Relaxed structures from a DFT study of CH3 adsorbed on Al-terminated γ-TiAl(110)

They can include metastable forms and reference structures, such as a clean host or a free molecule. Learned potentials proposed many of the starting structures, and made any amorphous part.

A slab (Al48CH3Ti36), relaxed in rev-vdW-DF2 with the first 48 atoms held:
88
Lattice="12.1905 0 0 -4.0635 11.2331 0 0 0 25" pbc="T T F"
Al 0 1.404 6
Al 4.064 1.404 6
Al 8.127 1.404 6
Al 0 4.212 6
Al 4.064 4.212 6
Al 8.127 4.212 6
Al 0 7.021 6
Al 4.064 7.021 6
Al 8.127 7.021 6
Al 0 9.829 6
Al 4.064 9.829 6
Al 8.127 9.829 6
Ti 2.032 0 7.404
Ti 6.095 0 7.404
Ti 10.159 0 7.404
Ti 2.032 2.808 7.404
Ti 6.095 2.808 7.404
Ti 10.159 2.808 7.404
Ti -2.032 5.617 7.404
Ti 2.032 5.617 7.404
Ti 6.095 5.617 7.404
Ti -2.032 8.425 7.404
Ti 2.032 8.425 7.404
Ti 6.095 8.425 7.404
Al 0 1.404 8.808
Al 4.064 1.404 8.808
Al 8.127 1.404 8.808
Al 0 4.212 8.808
Al 4.064 4.212 8.808
Al 8.127 4.212 8.808
Al 0 7.021 8.808
Al 4.064 7.021 8.808
Al 8.127 7.021 8.808
Al 0 9.829 8.808
Al 4.064 9.829 8.808
Al 8.127 9.829 8.808
Ti 2.032 0 10.212
Ti 6.095 0 10.212
Ti 10.159 0 10.212
Ti 2.032 2.808 10.212
Ti 6.095 2.808 10.212
Ti 10.159 2.808 10.212
Ti -2.032 5.617 10.212
Ti 2.032 5.617 10.212
Ti 6.095 5.617 10.212
Ti -2.032 8.425 10.212
Ti 2.032 8.425 10.212
Ti 6.095 8.425 10.212
Al -0.002 1.396 11.638
Al 4.064 1.395 11.638
Al 8.128 1.417 11.621
Al 0 4.213 11.632
Al 4.06 4.206 11.632
Al 8.131 4.219 11.632
Al 0.002 7.03 11.638
Al 4.062 7.008 11.621
Al 8.126 7.029 11.638
Al 0.008 9.829 11.645
Al 4.064 9.829 11.637
Al 8.119 9.829 11.644
Ti 6.132 0.004 13.049
Ti 10.125 0.005 13.046
Ti 2.026 2.795 13.048
Ti 6.089 2.811 13.037
Ti 10.171 2.815 13.038
Ti -2.025 5.63 13.048
Ti 2.021 5.612 13.038
Ti 6.099 5.613 13.037
Ti 2.069 8.422 13.049
Ti 6.061 8.421 13.043
Ti -2.034 8.436 13.072
Ti -2.033 11.222 13.072
Al 8.129 1.446 14.336
Al 4.061 6.98 14.338
Al -0.016 1.394 14.369
Al 4.077 1.396 14.368
Al 0.001 4.213 14.367
Al 4.058 4.202 14.357
Al 8.132 4.222 14.357
Al 0.016 7.033 14.369
Al 8.111 7.028 14.367
Al 0.056 9.83 14.385
Al 8.068 9.828 14.386
Al 4.074 9.832 14.736
C 4.088 9.794 16.734
H 4.87 9.111 17.102
H 3.116 9.441 17.116
H 4.281 10.789 17.165

A slab (Al48CH3Ti36), relaxed in rev-vdW-DF2 with the first 48 atoms held:
88
Lattice="12.1905 0 0 -4.0635 11.2331 0 0 0 25" pbc="T T F"
Al 0 1.404 6
Al 4.064 1.404 6
Al 8.127 1.404 6
Al 0 4.212 6
Al 4.064 4.212 6
Al 8.127 4.212 6
Al 0 7.021 6
Al 4.064 7.021 6
Al 8.127 7.021 6
Al 0 9.829 6
Al 4.064 9.829 6
Al 8.127 9.829 6
Ti 2.032 0 7.404
Ti 6.095 0 7.404
Ti 10.159 0 7.404
Ti 2.032 2.808 7.404
Ti 6.095 2.808 7.404
Ti 10.159 2.808 7.404
Ti -2.032 5.617 7.404
Ti 2.032 5.617 7.404
Ti 6.095 5.617 7.404
Ti -2.032 8.425 7.404
Ti 2.032 8.425 7.404
Ti 6.095 8.425 7.404
Al 0 1.404 8.808
Al 4.064 1.404 8.808
Al 8.127 1.404 8.808
Al 0 4.212 8.808
Al 4.064 4.212 8.808
Al 8.127 4.212 8.808
Al 0 7.021 8.808
Al 4.064 7.021 8.808
Al 8.127 7.021 8.808
Al 0 9.829 8.808
Al 4.064 9.829 8.808
Al 8.127 9.829 8.808
Ti 2.032 0 10.212
Ti 6.095 0 10.212
Ti 10.159 0 10.212
Ti 2.032 2.808 10.212
Ti 6.095 2.808 10.212
Ti 10.159 2.808 10.212
Ti -2.032 5.617 10.212
Ti 2.032 5.617 10.212
Ti 6.095 5.617 10.212
Ti -2.032 8.425 10.212
Ti 2.032 8.425 10.212
Ti 6.095 8.425 10.212
Al 4.076 1.431 11.606
Al 8.127 1.402 11.637
Al -0.019 4.176 11.629
Al 4.066 4.237 11.63
Al 8.13 4.224 11.64
Al -0.001 6.994 11.605
Al 4.065 7.029 11.639
Al 0.023 9.829 11.598
Al 4.061 9.827 11.649
Al -0.018 1.366 11.662
Al 8.122 7.052 11.659
Al 8.12 9.829 11.667
Ti 2.161 0.007 13.009
Ti 6.065 0.038 13.009
Ti 2.041 2.792 13.032
Ti 6.081 2.868 13.014
Ti -2.016 5.596 13.038
Ti 1.974 5.58 13.01
Ti -1.915 8.42 13.006
Ti 1.99 8.386 13.013
Ti 10.137 2.738 13.08
Ti 6.109 5.697 13.08
Ti 6.026 8.48 13.246
Ti 6.004 11.174 13.248
Al 4.049 4.236 14.346
Al 8.372 9.835 14.303
Al 0.062 1.357 14.355
Al 4.099 1.445 14.357
Al 7.994 1.46 14.363
Al -0.009 4.159 14.361
Al 8.122 4.238 14.364
Al 0.012 6.983 14.361
Al 3.93 6.968 14.351
Al 8.212 7.057 14.362
Al 0.042 9.83 14.36
Al 3.743 9.823 14.418
C 5.534 9.821 15.419
H 6.151 8.912 15.589
H 6.146 10.732 15.598
H 4.827 9.814 16.287

A slab (Al48CH3Ti36), relaxed in rev-vdW-DF2 with the first 48 atoms held:
88
Lattice="12.1905 0 0 -4.0635 11.2331 0 0 0 25" pbc="T T F"
Al 0 1.404 6
Al 4.064 1.404 6
Al 8.127 1.404 6
Al 0 4.212 6
Al 4.064 4.212 6
Al 8.127 4.212 6
Al 0 7.021 6
Al 4.064 7.021 6
Al 8.127 7.021 6
Al 0 9.829 6
Al 4.064 9.829 6
Al 8.127 9.829 6
Ti 2.032 0 7.404
Ti 6.095 0 7.404
Ti 10.159 0 7.404
Ti 2.032 2.808 7.404
Ti 6.095 2.808 7.404
Ti 10.159 2.808 7.404
Ti -2.032 5.617 7.404
Ti 2.032 5.617 7.404
Ti 6.095 5.617 7.404
Ti -2.032 8.425 7.404
Ti 2.032 8.425 7.404
Ti 6.095 8.425 7.404
Al 0 1.404 8.808
Al 4.064 1.404 8.808
Al 8.127 1.404 8.808
Al 0 4.212 8.808
Al 4.064 4.212 8.808
Al 8.127 4.212 8.808
Al 0 7.021 8.808
Al 4.064 7.021 8.808
Al 8.127 7.021 8.808
Al 0 9.829 8.808
Al 4.064 9.829 8.808
Al 8.127 9.829 8.808
Ti 2.032 0 10.212
Ti 6.095 0 10.212
Ti 10.159 0 10.212
Ti 2.032 2.808 10.212
Ti 6.095 2.808 10.212
Ti 10.159 2.808 10.212
Ti -2.032 5.617 10.212
Ti 2.032 5.617 10.212
Ti 6.095 5.617 10.212
Ti -2.032 8.425 10.212
Ti 2.032 8.425 10.212
Ti 6.095 8.425 10.212
Al 0.002 1.415 11.623
Al 4.079 1.393 11.619
Al 8.11 1.391 11.619
Al 4.08 4.226 11.619
Al 8.112 4.224 11.62
Al -0.003 7.008 11.643
Al 4.064 7.026 11.636
Al 8.129 7.029 11.635
Al -0.002 9.823 11.635
Al 4.063 9.824 11.637
Al 8.13 9.844 11.645
Al -0.002 4.192 11.652
Ti 2.141 2.805 12.984
Ti 6.094 2.809 13.036
Ti 10.05 2.801 12.985
Ti 6.099 5.632 13.042
Ti -2.032 8.427 13.048
Ti 2.028 11.22 13.042
Ti 2.043 0.016 13.06
Ti 10.152 0.017 13.061
Ti 2.036 5.604 13.051
Ti 10.15 5.605 13.05
Ti 2.021 8.419 13.052
Ti 6.106 8.434 13.054
Al 0.003 1.435 14.347
Al 4.08 1.403 14.375
Al 8.108 1.4 14.372
Al -0.001 4.172 14.418
Al 4.072 4.221 14.368
Al 8.12 4.216 14.369
Al -0.008 6.996 14.374
Al 4.064 7.024 14.364
Al 8.133 7.024 14.368
Al -0.001 9.825 14.37
Al 4.058 9.825 14.367
Al 8.136 9.852 14.378
C 0.007 2.962 16.165
H -0.007 1.878 16.428
H 0.922 3.335 16.654
H -0.894 3.357 16.663

A slab (Al48CH3Ti36), relaxed in rev-vdW-DF2 with the first 48 atoms held:
88
Lattice="12.1905 0 0 -4.0635 11.2331 0 0 0 25" pbc="T T F"
Al 0 1.404 6
Al 4.064 1.404 6
Al 8.127 1.404 6
Al 0 4.212 6
Al 4.064 4.212 6
Al 8.127 4.212 6
Al 0 7.021 6
Al 4.064 7.021 6
Al 8.127 7.021 6
Al 0 9.829 6
Al 4.064 9.829 6
Al 8.127 9.829 6
Ti 2.032 0 7.404
Ti 6.095 0 7.404
Ti 10.159 0 7.404
Ti 2.032 2.808 7.404
Ti 6.095 2.808 7.404
Ti 10.159 2.808 7.404
Ti -2.032 5.617 7.404
Ti 2.032 5.617 7.404
Ti 6.095 5.617 7.404
Ti -2.032 8.425 7.404
Ti 2.032 8.425 7.404
Ti 6.095 8.425 7.404
Al 0 1.404 8.808
Al 4.064 1.404 8.808
Al 8.127 1.404 8.808
Al 0 4.212 8.808
Al 4.064 4.212 8.808
Al 8.127 4.212 8.808
Al 0 7.021 8.808
Al 4.064 7.021 8.808
Al 8.127 7.021 8.808
Al 0 9.829 8.808
Al 4.064 9.829 8.808
Al 8.127 9.829 8.808
Ti 2.032 0 10.212
Ti 6.095 0 10.212
Ti 10.159 0 10.212
Ti 2.032 2.808 10.212
Ti 6.095 2.808 10.212
Ti 10.159 2.808 10.212
Ti -2.032 5.617 10.212
Ti 2.032 5.617 10.212
Ti 6.095 5.617 10.212
Ti -2.032 8.425 10.212
Ti 2.032 8.425 10.212
Ti 6.095 8.425 10.212
Al 0.002 1.418 11.626
Al 4.079 1.393 11.619
Al 8.11 1.391 11.618
Al -0.001 4.191 11.65
Al 4.08 4.226 11.618
Al 8.112 4.225 11.618
Al -0.004 7.007 11.643
Al 4.064 7.026 11.636
Al 8.129 7.03 11.635
Al -0.002 9.823 11.635
Al 4.063 9.824 11.636
Al 8.13 9.845 11.645
Ti 2.146 2.807 12.985
Ti 6.097 2.81 13.034
Ti 10.045 2.802 12.984
Ti 6.101 5.634 13.04
Ti -2.032 8.428 13.048
Ti 2.029 11.219 13.04
Ti 2.042 0.019 13.06
Ti 10.15 0.018 13.059
Ti 2.036 5.604 13.051
Ti 10.148 5.604 13.051
Ti 2.019 8.419 13.052
Ti 6.107 8.435 13.053
Al -0.003 1.439 14.351
Al 4.082 1.404 14.373
Al 8.108 1.399 14.371
Al -0.007 4.173 14.404
Al 4.077 4.222 14.366
Al 8.118 4.217 14.37
Al -0.009 6.995 14.375
Al 4.065 7.025 14.363
Al 8.132 7.026 14.368
Al -0.002 9.827 14.37
Al 4.059 9.825 14.366
Al 8.136 9.855 14.378
C 0.058 2.931 16.144
H -0.174 1.882 16.442
H 1.04 3.154 16.587
H -0.739 3.494 16.662
